Relaxed structures: Fm-3m LiF(100) on P63/mmc K3P(10-11)

8 cells of LiF(100) on 1 of K3P(10-11), with [01-1] along [1-210]; the film is strained by +0.6% and −1.1% in the plane and +0.4% along its normal. The learned potential PET-MAD placed the film on the substrate, for up to three pairs of terminations. DFT then relaxed up to 6 Å on each side of the interface, with the rest of the substrate held and the rest of the film rigid, and the same atoms of each slab alone.

The interface (72 F, 36 K, 72 Li and 12 P atoms), relaxed in r2SCAN+rVV10:
192
Lattice="5.6418 0 0 -2.8209 11.1002 0 0 0 57.6" pbc="T T F"
K 2.811 4.477 6.945
K -0.004 7.735 7.295
K 0 0.219 7.363
P 2.814 1.785 8.543
P 2.813 7.678 8.932
K -0.007 2.841 9.65
K 0.001 10.049 9.819
K 2.82 4.835 10.552
K -0.001 6.949 11.129
K 2.823 9.302 11.839
K 2.819 1.795 11.96
P 0 4.018 12.654
P 0 9.927 13.386
K 0 1.055 14.107
K 2.821 4.735 14.117
K 0 6.963 14.838
K 2.821 9.132 15.589
K 2.821 0.26 16.31
K 0 3.941 16.32
P 2.821 6.169 17.042
P 0 0.977 17.773
K 2.821 3.206 18.494
K 0 6.886 18.504
K 2.821 9.114 19.225
K 2.821 0.183 19.976
K 0 2.411 20.698
K 2.821 6.091 20.707
P 0 8.319 21.429
P 2.821 3.128 22.16
K 0 5.356 22.881
K 2.821 9.036 22.891
K 2.821 0.165 23.613
K 0 2.333 24.363
K 2.821 4.562 25.085
K 0 8.242 25.094
P 2.821 10.47 25.816
P 0 5.278 26.547
K 2.822 0.053 27.3
K 2.826 7.517 27.327
K 0.004 2.312 28.093
K 2.83 4.435 28.561
K 2.827 10.329 29.434
K 0.008 6.517 29.662
P 2.801 1.547 30.218
P 2.835 7.476 30.943
K 0.001 9.286 31.766
K -0.043 1.613 31.913
K 2.77 4.427 32.042
Li 2.948 7.411 33.565
F 1.608 3.032 34.446
F 4.447 3.019 34.423
F 1.617 5.743 34.442
F -1.177 8.631 34.403
F 1.576 8.626 34.447
F 1.598 0.274 34.502
F 4.458 0.283 34.47
Li 3.013 1.638 34.466
F -1.191 5.741 34.463
Li 0.191 7.151 34.475
Li 3.021 9.944 34.531
Li 0.201 4.439 34.584
Li 0.221 1.64 34.72
Li 3.048 4.494 34.727
Li 0.209 9.99 34.654
Li -1.246 8.529 36.439
Li 1.65 8.529 36.446
Li 1.623 0.24 36.535
Li 4.43 0.243 36.535
F 3.028 1.65 36.496
F 0.206 4.405 36.508
F 3.029 4.409 36.548
Li -1.226 5.867 36.469
Li 1.638 5.866 36.464
F 0.203 7.192 36.469
F 0.204 9.972 36.522
F 3.024 9.971 36.492
F 0.205 1.65 36.554
Li 1.623 3.039 36.551
Li 4.433 3.034 36.555
F 3.026 7.192 36.58
F 1.616 0.255 38.508
F 4.436 0.255 38.508
Li 0.206 1.639 38.536
Li 3.026 1.638 38.522
F 1.618 3.027 38.515
F 4.435 3.027 38.516
Li 0.206 4.437 38.507
Li 3.027 4.438 38.526
F -1.198 5.803 38.512
F 1.608 5.803 38.511
Li 0.205 7.196 38.5
Li 3.026 7.194 38.507
F -1.201 8.582 38.508
F 1.611 8.582 38.509
Li 0.205 9.943 38.508
Li 3.026 9.945 38.505
Li 1.616 0.254 40.505
Li 4.437 0.254 40.505
F 0.205 1.641 40.505
F 3.026 1.641 40.505
Li 1.616 3.029 40.505
Li 4.437 3.029 40.505
F 0.205 4.416 40.505
F 3.026 4.416 40.505
Li -1.205 5.804 40.505
Li 1.616 5.804 40.505
F 0.205 7.191 40.505
F 3.026 7.191 40.505
Li -1.205 8.579 40.505
Li 1.616 8.579 40.505
F 0.205 9.966 40.505
F 3.026 9.966 40.505
F 1.616 0.254 42.496
F 4.437 0.254 42.496
Li 0.205 1.641 42.496
Li 3.026 1.641 42.496
F 1.616 3.029 42.496
F 4.437 3.029 42.496
Li 0.205 4.416 42.496
Li 3.026 4.416 42.496
F -1.205 5.804 42.496
F 1.616 5.804 42.496
Li 0.205 7.191 42.496
Li 3.026 7.191 42.496
F -1.205 8.579 42.496
F 1.616 8.579 42.496
Li 0.205 9.966 42.496
Li 3.026 9.966 42.496
Li 1.616 0.254 44.487
Li 4.437 0.254 44.487
F 0.205 1.641 44.487
F 3.026 1.641 44.487
Li 1.616 3.029 44.487
Li 4.437 3.029 44.487
F 0.205 4.416 44.487
F 3.026 4.416 44.487
Li -1.205 5.804 44.487
Li 1.616 5.804 44.487
F 0.205 7.191 44.487
F 3.026 7.191 44.487
Li -1.205 8.579 44.487
Li 1.616 8.579 44.487
F 0.205 9.966 44.487
F 3.026 9.966 44.487
F 1.616 0.254 46.477
F 4.437 0.254 46.477
Li 0.205 1.641 46.477
Li 3.026 1.641 46.477
F 1.616 3.029 46.477
F 4.437 3.029 46.477
Li 0.205 4.416 46.477
Li 3.026 4.416 46.477
F -1.205 5.804 46.477
F 1.616 5.804 46.477
Li 0.205 7.191 46.477
Li 3.026 7.191 46.477
F -1.205 8.579 46.477
F 1.616 8.579 46.477
Li 0.205 9.966 46.477
Li 3.026 9.966 46.477
Li 1.62 0.255 48.481
Li 4.441 0.255 48.481
F 0.208 1.641 48.47
F 3.029 1.641 48.47
Li 1.62 3.03 48.481
Li 4.441 3.03 48.481
F 0.208 4.416 48.47
F 3.029 4.416 48.47
Li -1.201 5.805 48.481
Li 1.62 5.805 48.481
F 0.208 7.191 48.47
F 3.029 7.191 48.47
Li -1.201 8.58 48.481
Li 1.62 8.58 48.481
F 0.208 9.966 48.47
F 3.029 9.966 48.47
Li 0.207 1.639 50.418
Li 3.028 1.639 50.418
Li 0.207 4.415 50.418
Li 3.028 4.415 50.418
Li 0.207 7.19 50.418
Li 3.028 7.19 50.418
Li 0.207 9.965 50.418
Li 3.028 9.965 50.418
F 1.621 0.253 50.5
F 4.441 0.253 50.5
F 1.621 3.028 50.5
F 4.441 3.028 50.5
F -1.2 5.803 50.5
F 1.621 5.803 50.5
F -1.2 8.579 50.5
F 1.621 8.579 50.5

The strained slab of Fm-3m LiF(100) alone (72 F and 72 Li atoms), relaxed in r2SCAN+rVV10:
144
Lattice="5.6418 0 0 -2.8209 11.1002 0 0 0 30.24" pbc="T T F"
F 1.633 0.234 7.131
F 4.453 0.234 7.131
F 1.632 3.009 7.131
F 4.453 3.009 7.131
F -1.189 5.784 7.13
F 1.632 5.784 7.13
F -1.189 8.559 7.13
F 1.633 8.559 7.13
Li 0.221 1.62 7.191
Li 3.041 1.622 7.19
Li 0.22 4.394 7.189
Li 3.042 4.394 7.19
Li 0.221 7.17 7.189
Li 3.041 7.17 7.189
Li 0.221 9.947 7.19
Li 3.042 9.945 7.189
Li 1.631 0.234 9.134
Li 4.451 0.234 9.133
F 0.221 1.622 9.146
F 3.042 1.622 9.146
Li 1.631 3.009 9.136
Li 4.451 3.008 9.136
F 0.221 4.397 9.146
F 3.042 4.397 9.146
Li -1.19 5.784 9.132
Li 1.63 5.785 9.133
F 0.221 7.172 9.146
F 3.042 7.172 9.145
Li -1.191 8.558 9.133
Li 1.631 8.559 9.133
F 0.222 9.947 9.146
F 3.042 9.947 9.146
F 1.631 0.235 11.137
F 4.452 0.235 11.137
Li 0.219 1.622 11.138
Li 3.04 1.622 11.138
F 1.631 3.01 11.137
F 4.452 3.01 11.137
Li 0.219 4.398 11.137
Li 3.04 4.399 11.137
F -1.19 5.785 11.137
F 1.631 5.785 11.137
Li 0.219 7.173 11.138
Li 3.04 7.172 11.138
F -1.19 8.56 11.137
F 1.631 8.56 11.137
Li 0.219 9.947 11.137
Li 3.04 9.947 11.137
Li 1.63 0.236 13.131
Li 4.451 0.236 13.131
F 0.219 1.623 13.131
F 3.04 1.623 13.131
Li 1.63 3.011 13.131
Li 4.451 3.011 13.131
F 0.219 4.398 13.131
F 3.04 4.398 13.131
Li -1.191 5.786 13.131
Li 1.63 5.786 13.131
F 0.22 7.173 13.131
F 3.04 7.173 13.131
Li -1.191 8.561 13.131
Li 1.63 8.561 13.131
F 0.219 9.948 13.131
F 3.04 9.948 13.131
F 1.63 0.236 15.122
F 4.451 0.236 15.122
Li 0.219 1.623 15.122
Li 3.04 1.623 15.122
F 1.63 3.011 15.122
F 4.451 3.011 15.122
Li 0.219 4.398 15.122
Li 3.04 4.398 15.122
F -1.191 5.786 15.122
F 1.63 5.786 15.122
Li 0.22 7.173 15.122
Li 3.04 7.173 15.122
F -1.191 8.561 15.122
F 1.63 8.561 15.122
Li 0.219 9.948 15.122
Li 3.04 9.948 15.122
Li 1.63 0.236 17.113
Li 4.451 0.236 17.113
F 0.219 1.623 17.113
F 3.04 1.623 17.113
Li 1.63 3.011 17.113
Li 4.451 3.011 17.113
F 0.219 4.398 17.113
F 3.04 4.398 17.113
Li -1.191 5.786 17.113
Li 1.63 5.786 17.113
F 0.22 7.173 17.113
F 3.04 7.173 17.113
Li -1.191 8.561 17.113
Li 1.63 8.561 17.113
F 0.219 9.948 17.113
F 3.04 9.948 17.113
F 1.63 0.236 19.104
F 4.451 0.236 19.104
Li 0.219 1.623 19.104
Li 3.04 1.623 19.104
F 1.63 3.011 19.104
F 4.451 3.011 19.104
Li 0.219 4.398 19.104
Li 3.04 4.398 19.104
F -1.191 5.786 19.104
F 1.63 5.786 19.104
Li 0.22 7.173 19.104
Li 3.04 7.173 19.104
F -1.191 8.561 19.104
F 1.63 8.561 19.104
Li 0.219 9.948 19.104
Li 3.04 9.948 19.104
Li 1.634 0.237 21.107
Li 4.455 0.237 21.107
F 0.222 1.623 21.096
F 3.043 1.623 21.096
Li 1.634 3.012 21.107
Li 4.455 3.012 21.107
F 0.222 4.398 21.096
F 3.043 4.398 21.096
Li -1.187 5.787 21.107
Li 1.634 5.787 21.107
F 0.222 7.173 21.096
F 3.043 7.173 21.096
Li -1.187 8.562 21.107
Li 1.634 8.562 21.107
F 0.222 9.948 21.096
F 3.043 9.948 21.096
Li 0.221 1.621 23.044
Li 3.042 1.621 23.044
Li 0.221 4.396 23.044
Li 3.042 4.396 23.044
Li 0.221 7.171 23.044
Li 3.042 7.171 23.044
Li 0.221 9.947 23.044
Li 3.042 9.947 23.044
F 1.635 0.235 23.126
F 4.455 0.235 23.126
F 1.635 3.01 23.126
F 4.455 3.01 23.126
F -1.186 5.785 23.126
F 1.635 5.785 23.126
F -1.186 8.56 23.126
F 1.634 8.56 23.126
